Relaxed structures from a DFT study of C on Sc's site in ScAl7N8 (Cm)

They can include metastable forms and reference structures, such as a clean host or a free molecule. Learned potentials proposed many of the starting structures, and made any amorphous part.

A periodic cell (Al28CN32Sc3, charge +1), relaxed in r2SCAN:
64
Lattice="-5.0116 6.3218 5.4805 5.0116 6.3218 -5.4805 -5.0257 6.3218 -5.484" pbc="T T T"
Al 0.039 11.146 -8.258
N -0.614 9.566 -7.473
Al -2.504 9.524 -7.348
Al -2.462 12.652 -7.301
N -0.537 12.653 -7.262
Al -2.505 15.781 -7.349
C -4.962 6.33 -5.466
N -3.384 6.33 -5.472
Al -0.013 6.33 -5.476
N 1.885 6.331 -5.467
Al -4.955 9.418 -5.507
N 2.072 9.448 -5.464
N -3.018 9.505 -5.478
Sc -0.041 9.515 -5.472
N -2.979 12.654 -5.473
N -3.019 15.799 -5.479
Al -4.957 15.886 -5.508
N -5.463 7.62 -4.721
N -5.464 17.682 -4.72
Al 2.579 7.842 -4.592
N -0.682 7.802 -4.535
Al -2.572 7.893 -4.548
N -5.586 10.884 -4.498
Al -2.474 11.102 -4.509
Al -2.474 14.204 -4.508
N -5.587 14.42 -4.499
N -0.577 11.195 -4.388
Al 0.02 4.776 -2.77
N 1.958 4.779 -2.776
Al -4.971 7.837 -2.778
Al 0.022 7.885 -2.77
N 1.959 7.882 -2.777
N -3.086 4.745 -2.719
N -3.085 7.916 -2.721
Al -4.991 11.037 -2.723
N -3.058 11.089 -2.687
N -3.057 14.215 -2.685
Al -4.99 14.268 -2.724
Al 0.054 11.086 -2.618
N -5.627 9.416 -1.994
N -0.602 6.331 -1.934
Al -2.444 3.173 -1.821
N -0.526 3.189 -1.828
Al -2.49 6.33 -1.835
Al -2.446 9.488 -1.819
N -0.529 9.471 -1.829
Al -7.559 12.653 -1.82
N -5.628 12.653 -1.822
Al -2.474 12.652 -1.741
N -0.465 12.651 -1.472
N -2.985 6.33 0.039
Sc -0.037 6.331 0.026
Sc -5.055 9.469 0.007
N -2.943 9.535 0.017
Al -4.956 6.331 0.078
Al -7.584 11.087 0.935
Al -2.435 11.142 0.889
N -5.695 11.181 0.946
Al -2.453 4.699 0.961
Al -2.454 7.962 0.961
N -5.589 7.789 1.093
N -3.069 4.748 2.773
N -3.069 7.914 2.773
Al -4.958 7.894 2.863

A periodic cell (Al28CN32Sc3, charge -1), relaxed in r2SCAN:
64
Lattice="-5.0116 6.3218 5.4805 5.0116 6.3218 -5.4805 -5.0257 6.3218 -5.484" pbc="T T T"
Al 0.031 11.177 -8.295
N -0.62 9.59 -7.476
Al -2.51 9.529 -7.335
Al -2.456 12.672 -7.3
N -0.541 12.684 -7.252
Al -4.923 15.966 -5.572
Al -0.002 6.338 -5.466
N -3.039 9.519 -5.479
Sc -0.08 9.495 -5.464
N 2.018 9.506 -5.482
N -2.95 12.643 -5.461
N -2.98 15.756 -5.459
N 1.903 6.373 -5.444
Al -5.008 9.486 -5.429
N -5.503 17.588 -4.693
Al -2.712 7.841 -4.581
Al 2.634 7.925 -4.555
N -0.762 7.772 -4.548
N -5.585 8.056 -4.473
N -5.588 11.034 -4.492
Al -2.458 11.089 -4.492
Al -2.454 14.189 -4.491
N -5.577 14.447 -4.512
N -0.565 11.164 -4.372
Al 0.026 4.768 -2.752
N 1.959 4.787 -2.762
Al -5.021 7.936 -2.761
Al -0.027 7.862 -2.795
N -3.086 4.751 -2.742
N -3.122 7.914 -2.717
N 1.91 7.898 -2.744
Al -4.995 11.08 -2.714
N -3.068 11.092 -2.679
N -3.053 14.223 -2.678
Al -4.983 14.3 -2.741
Al 0.092 11.049 -2.538
N -0.633 6.312 -1.945
N -0.578 9.401 -1.865
Al -7.5 9.476 -1.851
N -5.617 9.51 -1.89
Al -2.454 3.187 -1.811
N -0.53 3.197 -1.808
Al -2.518 6.341 -1.845
Al -2.466 9.473 -1.828
Al -7.503 12.627 -1.844
N -5.591 12.692 -1.82
Al -2.446 12.654 -1.724
N -0.494 12.604 -1.562
C 0.318 11.833 -0.445
N -8.342 12.504 -0.086
N -3.01 6.362 0.027
Sc -0.009 6.399 0.002
N -2.95 9.545 0.02
Al -4.971 6.316 0.097
Sc -5.041 9.458 0.062
Al -2.453 4.739 0.934
Al -7.534 11.057 0.918
Al -2.414 11.16 0.89
Al -2.439 7.978 0.957
N -5.656 11.177 0.966
N -5.583 7.765 1.135
N -3.027 4.738 2.73
N -3.056 7.91 2.784
Al -4.957 7.86 2.919

A periodic cell (Al28CN32Sc3, atomic moments summing to 0.6 μB), relaxed in r2SCAN:
64
Lattice="-5.0116 6.3218 5.4805 5.0116 6.3218 -5.4805 -5.0257 6.3218 -5.484" pbc="T T T"
Al 0.046 11.118 -8.203
N -0.639 9.541 -7.464
Al -2.526 9.507 -7.352
Al -2.525 15.798 -7.353
Al -2.456 12.653 -7.307
N -0.537 12.652 -7.268
Al -0.003 6.331 -5.486
Al -4.966 9.371 -5.516
N 2.113 9.424 -5.463
N -3.037 9.475 -5.485
Sc -0.001 9.465 -5.502
N -2.991 12.653 -5.489
N -3.038 15.83 -5.485
Al -4.967 15.934 -5.516
N -3.357 6.33 -5.316
C -4.777 6.33 -4.915
N -5.44 7.623 -4.597
Al 2.607 7.814 -4.593
N -5.44 17.682 -4.597
N -0.665 7.794 -4.519
Al -2.54 7.907 -4.503
N -5.593 10.871 -4.523
Al -2.483 11.084 -4.544
N -0.588 11.137 -4.523
Al -2.483 14.222 -4.544
N -5.594 14.434 -4.524
Al 0.029 4.77 -2.761
N 1.96 4.782 -2.776
Al 0.029 7.89 -2.761
N 1.959 7.88 -2.776
N -3.075 4.731 -2.682
Al -4.965 7.865 -2.723
N -3.075 7.93 -2.681
Al -5.018 11.041 -2.743
N -3.107 11.064 -2.732
Al 0.002 11.126 -2.72
N -3.107 14.242 -2.732
Al -5.019 14.264 -2.743
N -5.65 9.442 -1.984
N -0.619 12.652 -1.964
N -0.52 3.169 -1.854
N -0.598 6.33 -1.93
N -0.521 9.492 -1.854
Al -2.431 3.143 -1.825
Al -2.484 6.331 -1.823
Al -2.431 9.518 -1.826
Al -7.651 12.652 -1.81
N -5.675 12.653 -1.819
Al -2.44 12.653 -1.846
Al -4.977 6.331 0.048
N -2.995 6.331 0.039
Sc -0.043 6.331 0.03
Sc -5.013 9.518 -0.021
N -2.9 9.559 0.016
N -3.107 12.652 -0.033
Al -2.405 11.169 0.887
Al -2.455 4.696 0.951
N -5.599 7.846 0.957
Al -2.455 7.966 0.951
Al -7.551 11.076 0.978
N -5.676 11.189 0.962
N -3.092 4.742 2.747
N -3.092 7.919 2.748
Al -5.01 7.857 2.761

A periodic cell (Al28CN32Sc3, atomic moments summing to 0.5 μB), relaxed in r2SCAN:
64
Lattice="-5.0116 6.3218 5.4805 5.0116 6.3218 -5.4805 -5.0257 6.3218 -5.484" pbc="T T T"
Al 0.045 11.174 -8.294
N -0.619 9.586 -7.506
Al -2.511 9.531 -7.346
Al -2.457 12.671 -7.312
N -0.539 12.679 -7.274
Al 0 6.338 -5.458
N -3.037 9.52 -5.487
Sc -0.079 9.488 -5.495
N 2.014 9.501 -5.48
N -2.956 12.651 -5.475
Al -4.951 15.834 -5.517
N -3.018 15.765 -5.462
N 1.911 6.37 -5.444
Al -5.009 9.475 -5.428
N -5.438 17.575 -4.777
Al -2.684 7.874 -4.56
Al 2.629 7.927 -4.55
N -0.752 7.782 -4.541
N -5.582 8.03 -4.482
N -5.598 11.011 -4.474
Al -2.478 11.094 -4.513
Al -2.456 14.188 -4.495
N -5.589 14.394 -4.492
N -0.585 11.168 -4.423
Al 0.024 4.772 -2.755
N 1.965 4.787 -2.781
Al -5.016 7.939 -2.761
Al -0.013 7.872 -2.787
N -3.082 4.75 -2.737
N -3.106 7.928 -2.704
N 1.912 7.899 -2.745
Al 0.063 11.04 -2.671
Al -4.993 11.072 -2.702
N -3.056 11.095 -2.684
N -3.045 14.214 -2.676
Al -4.979 14.276 -2.726
N -0.628 6.321 -1.944
N -5.624 9.505 -1.881
Al -2.449 3.183 -1.808
N -0.527 3.192 -1.808
Al -2.514 6.342 -1.841
N -0.536 9.45 -1.84
Al -7.509 9.467 -1.849
Al -2.449 9.489 -1.82
Al -7.517 12.631 -1.847
N -5.604 12.682 -1.805
Al -2.452 12.647 -1.722
N -0.44 12.547 -1.539
C 0.251 12.145 -0.28
N -8.367 12.521 -0.07
N -3.015 6.351 0.03
Sc -0.012 6.356 0.002
N -2.92 9.54 0.026
Al -4.973 6.325 0.068
Sc -5.021 9.46 0.061
Al -2.461 4.729 0.944
Al -7.543 11.049 0.929
Al -2.407 11.16 0.879
Al -2.451 7.955 0.962
N -5.666 11.175 0.961
N -5.583 7.764 1.131
N -3.061 4.737 2.753
N -3.059 7.908 2.783
Al -4.949 7.871 2.908

A periodic cell (Al28CN32Sc3, atomic moments summing to 0.6 μB), relaxed in r2SCAN:
64
Lattice="-5.0116 6.3218 5.4805 5.0116 6.3218 -5.4805 -5.0257 6.3218 -5.484" pbc="T T T"
Al 0.04 11.143 -8.3
N -0.603 9.556 -7.503
Al -2.49 9.489 -7.344
Al -2.441 12.639 -7.29
N -0.516 12.64 -7.263
N 1.804 6.317 -5.471
C 4.668 6.318 -5.468
Al -4.953 9.355 -5.5
N -2.998 9.479 -5.474
Sc -0.017 9.541 -5.492
N 2.069 9.459 -5.479
N -2.969 12.638 -5.467
N -2.998 15.801 -5.473
Al -4.952 15.923 -5.501
N -5.587 7.594 -4.722
N -5.588 17.683 -4.722
Al 2.477 7.834 -4.586
Al -2.435 7.864 -4.563
N -0.539 7.88 -4.487
N -5.571 10.85 -4.525
Al -2.455 11.079 -4.513
Al -2.459 14.199 -4.515
N -5.573 14.428 -4.527
N -0.562 11.198 -4.38
Al -4.971 7.814 -2.819
Al -4.958 11.007 -2.758
Al -4.961 14.27 -2.76
N -3.07 4.733 -2.748
Al 0.063 4.742 -2.734
N 1.974 4.761 -2.735
N -3.068 7.902 -2.749
Al 0.064 7.891 -2.736
N 1.975 7.875 -2.735
N -3.047 11.049 -2.707
N -3.049 14.229 -2.708
Al 0.055 11.099 -2.599
N -5.613 9.4 -2.021
Al -2.483 6.317 -1.857
N -0.591 6.318 -1.932
Al -7.498 9.467 -1.862
N -5.512 12.639 -1.936
Al -2.431 3.167 -1.83
N -0.515 3.158 -1.812
Al -2.43 9.467 -1.831
N -0.512 9.477 -1.815
Al -7.433 12.638 -1.82
Al -2.57 12.64 -1.753
N -0.591 12.64 -1.466
N -2.97 6.316 0.028
Sc -0.03 6.317 0.03
Sc -5.028 9.415 -0.011
N -2.941 9.496 0
N -7.654 12.639 -0.017
Al -5.176 12.637 0
Al -4.937 6.322 0.079
Al -7.447 11.093 0.919
Al -2.536 11.121 0.894
Al -2.438 4.688 0.956
Al -2.44 7.946 0.956
N -5.552 11.075 0.996
N -5.577 7.762 1.104
N -3.057 4.748 2.765
N -3.058 7.885 2.765
Al -4.958 7.857 2.885

A periodic cell (Al28CN32Sc3, charge -1), relaxed in r2SCAN:
64
Lattice="-5.0116 6.3218 5.4805 5.0116 6.3218 -5.4805 -5.0257 6.3218 -5.484" pbc="T T T"
Al 0.079 11.222 -8.287
N -0.623 9.576 -7.493
Al -2.507 9.517 -7.36
Al -2.509 15.78 -7.361
Al -2.468 12.647 -7.297
N -0.577 12.646 -7.214
Al -4.974 9.352 -5.516
N 2.096 9.427 -5.465
N -3.033 9.47 -5.488
Sc -0.01 9.478 -5.531
N -3.004 12.648 -5.473
N -3.033 15.823 -5.488
Al -4.974 15.941 -5.515
N -3.323 6.325 -5.305
N -5.492 7.673 -4.645
Al 2.61 7.815 -4.598
N -5.493 17.619 -4.644
C -4.687 6.327 -4.536
N -0.647 7.798 -4.533
Al -2.523 7.892 -4.506
N -5.6 10.872 -4.532
Al -2.488 11.075 -4.538
N -0.594 11.129 -4.513
Al -2.487 14.219 -4.537
N -5.599 14.42 -4.532
Al 0.029 4.763 -2.771
N 1.949 4.781 -2.778
Al -4.936 7.75 -2.806
Al 0.028 7.89 -2.77
N 1.947 7.87 -2.774
N -3.04 4.714 -2.682
N -3.044 7.936 -2.68
Al -5.027 11.018 -2.748
N -3.11 11.062 -2.728
Al 0.001 11.113 -2.714
N -3.108 14.235 -2.726
Al -5.024 14.278 -2.747
N -5.636 9.398 -2.013
N -0.614 12.647 -1.981
N -0.519 3.17 -1.858
N -0.595 6.326 -1.939
N -0.523 9.482 -1.856
Al -2.43 3.14 -1.821
Al -2.481 6.324 -1.833
Al -2.434 9.512 -1.825
Al -7.679 12.647 -1.779
N -5.678 12.649 -1.827
Al -2.43 12.647 -1.84
N -3 6.326 0.037
Sc -0.049 6.324 0.024
Sc -5.023 9.493 -0.05
N -2.917 9.544 0.013
Al -5.011 12.65 -0.018
N -3.11 12.648 -0.036
Al -4.99 6.325 0.058
N -5.656 11.178 0.947
Al -2.402 11.156 0.878
Al -2.46 4.691 0.95
N -5.605 7.843 0.968
Al -2.46 7.96 0.952
Al -7.533 11.08 0.972
N -3.091 4.733 2.749
Al -5.009 7.857 2.766
N -3.089 7.919 2.752

A periodic cell (Al56CN64Sc7, charge +1), relaxed in r2SCAN:
128
Lattice="-10.0372 -6.3218 -0.0035 10.0372 -6.3218 0.0035 0.0141 -6.3218 10.9645" pbc="T T T"
Sc -5.027 -9.475 0.011
N -2.924 -9.525 0.012
N 1.962 -9.495 0.004
Sc 5.011 -9.491 0.015
C -9.986 -6.321 0.008
N -8.404 -6.322 0.004
Al -4.987 -6.322 0.025
N -3.025 -6.322 0.02
Sc -0.04 -6.322 0.009
Al 4.987 -6.322 0.021
N 6.904 -6.322 0.015
N -2.924 -3.119 0.012
N 1.962 -3.149 0.005
N -0.457 -11.356 0.759
N -0.458 -1.289 0.76
Al -2.448 -11.134 0.892
Al 2.45 -11.087 0.934
Al -7.588 -7.879 0.931
Al -2.455 -7.945 0.941
Al 2.52 -7.895 0.94
Al 7.589 -7.831 0.896
Al -2.455 -4.699 0.941
Al 2.52 -4.748 0.94
N -0.572 -8.081 0.963
N -5.691 -7.78 0.959
N 4.399 -7.821 0.98
N -5.692 -4.863 0.959
N 4.399 -4.823 0.98
N -0.572 -4.563 0.963
Al 0.038 -14.16 2.69
N -3.061 -11.091 2.712
Al 0.038 -11.127 2.689
N -8.112 -7.91 2.748
Al -5.02 -7.88 2.726
N -3.099 -7.894 2.735
Al 0.032 -7.945 2.73
Al 5.047 -7.881 2.729
N 6.976 -7.875 2.716
Al -5.02 -4.765 2.725
N -3.099 -4.751 2.734
Al 5.047 -4.763 2.729
Al 0.032 -4.699 2.731
N 1.926 -11.056 2.751
N 1.93 -7.919 2.756
N 1.929 -4.725 2.756
N -0.63 -9.545 3.465
N -5.651 -6.322 3.54
N 4.395 -6.322 3.536
N -0.63 -3.099 3.466
Al 2.508 -12.644 3.643
Al -2.519 -9.497 3.607
Al 7.518 -9.47 3.611
Al -2.455 -6.322 3.645
Al 2.504 -6.322 3.636
Al -2.446 -12.644 3.653
N -0.533 -12.644 3.66
Al -7.468 -9.483 3.653
N -5.542 -9.484 3.652
Al 2.569 -9.483 3.656
N 4.496 -9.482 3.655
N -0.529 -6.322 3.657
N -2.962 -12.643 5.475
Al 0.04 -12.644 5.505
N 1.992 -12.644 5.495
Sc 5.017 -12.643 5.48
N -8.002 -9.482 5.474
Al -4.973 -9.48 5.505
N -3.003 -9.473 5.488
Sc -0.046 -9.465 5.463
N 2.035 -9.484 5.477
Al 5.065 -9.485 5.509
N 7.034 -9.492 5.491
Sc 9.992 -9.5 5.467
N -2.942 -6.322 5.478
Al 0.043 -6.322 5.539
N 1.99 -6.322 5.499
Sc 4.997 -6.322 5.481
Al -2.469 -14.207 6.425
Al 2.553 -14.242 6.425
Al -2.469 -11.079 6.426
Al 7.582 -11.093 6.45
Al -7.495 -11.042 6.425
Al 2.553 -11.044 6.425
Al -2.455 -7.872 6.446
Al 2.542 -7.923 6.428
N -0.58 -14.139 6.461
N -0.58 -11.148 6.461
N -5.606 -10.963 6.472
N 4.447 -10.966 6.476
N -5.59 -7.998 6.473
N 4.431 -8.002 6.475
N -0.567 -7.78 6.561
N -0.567 -4.862 6.561
N -3.092 -14.236 8.243
Al 0.038 -14.209 8.224
N 1.941 -14.214 8.234
N -8.091 -11.071 8.248
N -3.091 -11.051 8.243
Al 0.038 -11.078 8.224
N 1.941 -11.073 8.234
Al 5.066 -11.059 8.24
Al -5.01 -11.046 8.24
Al -4.971 -7.906 8.237
Al 5.027 -7.918 8.243
Al 0.057 -17.406 8.332
N 6.999 -11.078 8.268
N -3.038 -7.886 8.265
Al 0.058 -7.881 8.332
N 1.947 -7.895 8.251
N -0.617 -12.643 9.03
N -5.627 -9.469 9.04
N 4.41 -9.495 9.044
Al -2.435 -15.805 9.139
N -0.526 -15.799 9.137
Al 2.526 -15.794 9.123
Al -2.501 -12.643 9.119
Al 2.568 -12.644 9.132
N 4.479 -12.643 9.138
Al -2.435 -9.482 9.139
N -0.525 -9.487 9.138
Al 2.526 -9.494 9.124
Al -7.546 -12.644 9.153
N -5.609 -12.643 9.179
Al 7.566 -12.643 9.221
N -0.464 -6.322 9.482
Al 0.053 -15.894 10.939
Al 0.053 -9.394 10.94
N 2.044 -12.644 10.96

A periodic cell (Al56CN64Sc7, charge -1), relaxed in r2SCAN:
128
Lattice="-10.0372 -6.3218 -0.0035 10.0372 -6.3218 0.0035 0.0141 -6.3218 10.9645" pbc="T T T"
N -2.966 -9.461 0.017
N 1.946 -9.48 0.015
Sc 4.964 -9.515 0.034
Al -5.002 -6.322 0.031
N -3.051 -6.289 0.022
Sc -0.022 -6.263 0
N 2.049 -6.331 0.003
Al 5.027 -6.325 0.049
N 6.935 -6.282 0.046
N 2.033 -3.204 0.007
Sc 5.003 -3.173 0.02
N -2.975 -3.112 0.013
Al -0.013 -9.494 0.07
N -0.488 -1.398 0.789
Al -2.376 -11.054 0.948
Al 2.295 -11.142 0.912
Al -7.528 -7.921 0.921
Al 7.613 -7.822 0.894
Al -2.444 -4.673 0.934
N -0.561 -10.923 1.028
Al -2.469 -7.898 0.958
N -0.591 -7.928 1.01
Al 2.518 -7.902 0.952
N -5.644 -7.799 0.982
N 4.402 -7.823 0.996
N -5.773 -4.891 0.956
Al 2.546 -4.772 0.953
N 4.419 -4.842 1.013
N -0.565 -4.534 0.954
Al 0.037 -14.127 2.65
Al -0.005 -11.017 2.738
N -8.101 -7.909 2.738
Al -5.008 -7.88 2.746
Al 5.055 -7.879 2.739
N 6.977 -7.864 2.728
Al -5.049 -4.771 2.707
N -3.112 -4.739 2.731
Al 0.031 -4.666 2.719
Al -4.98 -11.079 2.755
N -3.08 -11.059 2.775
N 1.91 -11.052 2.778
N -3.096 -7.87 2.769
Al 0.016 -7.89 2.774
N 1.925 -7.911 2.77
N 1.935 -4.723 2.766
N -0.624 -3.072 3.472
Al 2.494 -12.638 3.639
Al 7.528 -9.459 3.61
N -0.627 -9.434 3.612
N -5.656 -6.322 3.552
Al 2.502 -6.32 3.649
N 4.391 -6.325 3.555
Al -2.434 -12.626 3.657
N -0.528 -12.619 3.673
Al -7.474 -9.476 3.66
N -5.551 -9.477 3.676
Al -2.507 -9.466 3.66
Al 2.567 -9.489 3.653
N 4.498 -9.486 3.654
Al -2.445 -6.296 3.662
N -0.524 -6.263 3.696
Al 0.037 -12.655 5.499
N 1.994 -12.656 5.502
N -2.957 -12.649 5.486
N -8.002 -9.487 5.485
Al -4.981 -9.478 5.528
N -3.027 -9.467 5.53
Sc -0.002 -9.459 5.545
N 2.08 -9.5 5.483
Al 5.077 -9.501 5.504
N 7.046 -9.502 5.496
Sc -5.006 -6.338 5.481
N -2.93 -6.323 5.499
N 1.998 -6.328 5.512
Sc 5.009 -6.316 5.491
Sc -0.047 -3.191 5.464
Al 0.042 -6.324 5.58
Al -2.459 -14.213 6.43
Al 2.546 -14.248 6.439
Al -2.467 -11.081 6.436
Al 2.57 -11.063 6.429
Al -7.504 -11.049 6.445
Al 2.572 -7.936 6.419
N -0.571 -14.153 6.465
N -0.585 -11.178 6.463
Al 7.601 -11.096 6.474
N -5.616 -10.966 6.483
N 4.466 -10.985 6.481
N -5.6 -7.997 6.492
N 4.463 -8.011 6.463
Al -2.431 -7.875 6.483
N -0.55 -7.787 6.597
N -0.553 -4.853 6.594
N -3.081 -14.244 8.24
Al 0.03 -14.231 8.239
N 1.938 -14.224 8.245
Al -5.013 -11.052 8.248
N -3.107 -11.065 8.242
Al 0.028 -11.117 8.219
N 1.946 -11.098 8.234
Al 5.091 -11.075 8.25
N 1.999 -7.934 8.213
Al 5.048 -7.936 8.237
N -8.084 -11.096 8.271
N 7.012 -11.081 8.285
Al -4.97 -7.915 8.257
N -3.055 -7.892 8.285
Al 0.053 -17.438 8.397
Al 0.103 -7.92 8.431
N -0.631 -12.67 9.025
N -5.642 -9.48 9.048
N 4.433 -9.511 9.031
Al 2.505 -15.809 9.146
Al -7.498 -12.694 9.137
Al 2.58 -12.658 9.146
Al -2.511 -12.649 9.127
N -0.565 -9.572 9.104
Al -2.452 -9.499 9.147
Al 2.553 -9.514 9.118
Al -2.428 -15.802 9.169
N -0.522 -15.794 9.175
N -5.576 -12.662 9.164
Al 7.605 -12.65 9.25
N 4.489 -12.649 9.159
N -0.493 -6.371 9.391
C 0.327 -7.144 10.516
N -8.323 -12.802 10.888
Al 0.11 -9.325 10.874

A periodic cell (Al56CN64Sc7, atomic moments summing to 0.6 μB), relaxed in r2SCAN:
128
Lattice="-10.0372 -6.3218 -0.0035 10.0372 -6.3218 0.0035 0.0141 -6.3218 10.9645" pbc="T T T"
Sc -5.008 -9.482 0.012
N -2.906 -9.542 0.015
N 1.969 -9.512 0.023
Al -4.987 -6.322 0.047
N -3.019 -6.322 0.036
Sc -0.044 -6.322 0.029
N 2.029 -6.322 0.006
Al 5.022 -6.322 0.01
Sc -5.007 -3.162 0.012
N -2.905 -3.101 0.014
N 1.97 -3.133 0.023
N -8.361 -6.322 0.171
C 0.249 -12.644 0.579
N -0.421 -11.348 0.892
Al -2.412 -11.156 0.892
Al -2.445 -7.96 0.944
Al 2.526 -7.899 0.942
Al 7.625 -7.81 0.895
Al -2.443 -4.684 0.943
Al 2.526 -4.745 0.942
N -0.421 -1.296 0.893
Al 2.498 -11.072 0.99
N -0.562 -8.102 0.961
Al -7.539 -7.893 0.986
N -5.655 -7.795 0.988
N 4.408 -7.814 0.979
N -5.655 -4.849 0.987
N 4.408 -4.83 0.979
N -0.561 -4.542 0.961
N -3.051 -11.1 2.714
Al 0.034 -7.954 2.73
Al -4.998 -7.883 2.749
N -3.085 -7.9 2.74
Al 5.06 -7.874 2.729
N 6.985 -7.866 2.717
Al -4.998 -4.761 2.749
Al 5.061 -4.771 2.729
N -3.085 -4.743 2.739
Al 0.035 -4.69 2.731
Al 0.059 -14.176 2.756
Al 0.058 -11.112 2.755
N 1.95 -11.047 2.801
N -8.087 -7.919 2.797
N 1.937 -7.924 2.76
N 1.937 -4.72 2.76
N -0.632 -9.535 3.488
N 4.395 -6.322 3.536
N -0.631 -3.109 3.488
Al -2.516 -9.505 3.618
Al 7.521 -9.461 3.621
N -5.637 -6.322 3.559
Al -2.448 -6.322 3.639
N -0.529 -6.322 3.611
Al 2.504 -6.322 3.637
Al -2.442 -12.644 3.672
N -0.526 -12.644 3.708
Al 2.521 -12.644 3.677
Al -7.451 -9.493 3.677
N -5.53 -9.495 3.657
Al 2.587 -9.473 3.68
N 4.507 -9.471 3.66
N -2.974 -12.643 5.49
Al 0.029 -12.644 5.547
N 1.984 -12.643 5.523
Sc 5.022 -12.643 5.498
N -7.98 -9.486 5.491
Al -4.981 -9.486 5.516
N -3.026 -9.496 5.485
Sc -0.02 -9.501 5.458
N 2.058 -9.479 5.494
Al 5.056 -9.479 5.519
N 7.011 -9.469 5.488
Sc 10.016 -9.464 5.462
N -2.946 -6.322 5.466
Al 0.028 -6.322 5.488
N 1.987 -6.322 5.494
Sc 4.988 -6.322 5.487
Al -2.48 -14.205 6.445
Al 2.552 -14.244 6.443
Al -7.502 -11.053 6.441
Al -2.48 -11.081 6.445
Al 7.58 -11.076 6.423
Al 2.552 -11.043 6.443
Al -2.457 -7.889 6.42
Al 2.536 -7.912 6.444
N -0.574 -7.822 6.433
N -0.574 -4.822 6.433
N -0.595 -14.132 6.492
N -0.595 -11.155 6.492
N -5.611 -10.969 6.485
N 4.435 -10.963 6.477
N -5.603 -8.002 6.473
N 4.427 -7.996 6.488
Al 0.031 -14.218 8.249
N -8.115 -11.071 8.249
Al 0.031 -11.069 8.248
Al 5.054 -11.047 8.24
N 6.956 -11.048 8.228
Al -4.983 -7.917 8.235
N -3.082 -7.917 8.224
Al 0.002 -7.844 8.244
Al 0.002 -4.801 8.244
N -3.109 -14.228 8.264
N 1.936 -14.216 8.251
Al -5.034 -11.055 8.26
N -3.109 -11.059 8.263
N 1.936 -11.07 8.251
N 1.923 -7.893 8.252
Al 5.003 -7.908 8.263
N -0.61 -6.322 9.009
Al -2.435 -15.82 9.131
N -0.527 -15.818 9.13
Al 2.507 -15.81 9.132
Al -2.498 -12.643 9.133
N -0.614 -12.643 9.053
Al 2.567 -12.643 9.142
N 4.475 -12.643 9.138
Al 7.609 -12.644 9.125
N -5.645 -9.473 9.053
Al -2.434 -9.467 9.131
N -0.527 -9.469 9.13
Al 2.507 -9.476 9.132
N 4.392 -9.491 9.056
Al -7.633 -12.643 9.192
N -5.644 -12.642 9.215
Al 0.058 -15.936 10.942
N 6.954 -12.644 10.942
Al 0.059 -9.352 10.942
